Relaxed crystal structures

La2Rh3Sn5 (Ibam), relaxed in PBE:
{"group": "Ibam", "cell": {"a": 10.97, "b": 13.02, "c": 6.481}, "sites": [["La", "8j", 0.2288, 0.356, 0], ["Rh", "4a", 0, 0, 0.25], ["Rh", "8j", 0.1059, 0.641, 0], ["Sn", "4b", 0.5, 0, 0.25], ["Sn", "8g", 0, 0.2226, 0.25], ["Sn", "8j", 0.1667, 0.0871, 0]]}

La2Rh5B4 (Fmmm), relaxed in PBE:
{"group": "Fmmm", "cell": {"a": 5.537, "b": 10.089, "c": 11.346}, "sites": [["La", "8i", 0, 0, 0.1437], ["Rh", "4b", 0, 0, 0.5], ["Rh", "8e", 0.25, 0.25, 0], ["Rh", "8f", 0.25, 0.25, 0.25], ["B", "16m", 0, 0.338, 0.1295]]}

NbRhSn (F-43m), relaxed in PBE:
{"group": "F-43m", "cell": {"a": 6.198}, "sites": [["Nb", "4a", 0, 0, 0], ["Sn", "4b", 0.5, 0.5, 0.5], ["Rh", "4c", 0.25, 0.25, 0.25]]}

Ta6RhSn (Pm-3), relaxed in PBE:
{"group": "Pm-3", "cell": {"a": 5.247}, "sites": [["Rh", "1a", 0, 0, 0], ["Sn", "1b", 0.5, 0.5, 0.5], ["Ta", "6f", 0.2458, 0, 0.5]]}

W6RhSn (Pm-3), relaxed in PBE:
{"group": "Pm-3", "cell": {"a": 5.073}, "sites": [["Rh", "1a", 0, 0, 0], ["Sn", "1b", 0.5, 0.5, 0.5], ["W", "6f", 0.2492, 0, 0.5]]}

W7Rh2Sn (P4/mmm), relaxed in PBE:
{"group": "P4/mmm", "cell": {"a": 3.187, "c": 16.12}, "sites": [["Sn", "1a", 0, 0, 0], ["Rh", "2h", 0.5, 0.5, 0.1158], ["W", "2g", 0, 0, 0.2073], ["W", "2h", 0.5, 0.5, 0.303], ["W", "2g", 0, 0, 0.4013], ["W", "1d", 0.5, 0.5, 0.5]]}

RhSn (Pm-3m), relaxed in PBE:
{"group": "Pm-3m", "cell": {"a": 3.269}, "sites": [["Rh", "1a", 0, 0, 0], ["Sn", "1b", 0.5, 0.5, 0.5]]}

Ta2Rh5Sn (P4/mmm), relaxed in PBE:
{"group": "P4/mmm", "cell": {"a": 4.076, "c": 7.526}, "sites": [["Ta", "1a", 0, 0, 0], ["Ta", "1b", 0, 0, 0.5], ["Sn", "1c", 0.5, 0.5, 0], ["Rh", "1d", 0.5, 0.5, 0.5], ["Rh", "4i", 0, 0.5, 0.2499]]}

La2Rh9B6 (P6/mmm), relaxed in PBE:
{"group": "P6/mmm", "cell": {"a": 5.683, "c": 8.548}, "sites": [["La", "2e", 0, 0, 0.2131], ["Rh", "3f", 0.5, 0, 0], ["Rh", "6i", 0.5, 0, 0.3368], ["B", "4h", "1/3", "2/3", 0.1665], ["B", "2d", "1/3", "2/3", 0.5]]}

LaRh4B4 (P42/n), relaxed in PBE:
{"group": "P4_2/n", "origin": 2, "cell": {"a": 7.619, "c": 4.01}, "sites": [["La", "2b", 0.25, 0.25, 0.75], ["Rh", "8g", 0.5949, 0.1386, 0.1421], ["B", "8g", 0.5378, 0.4119, 0.1427]]}
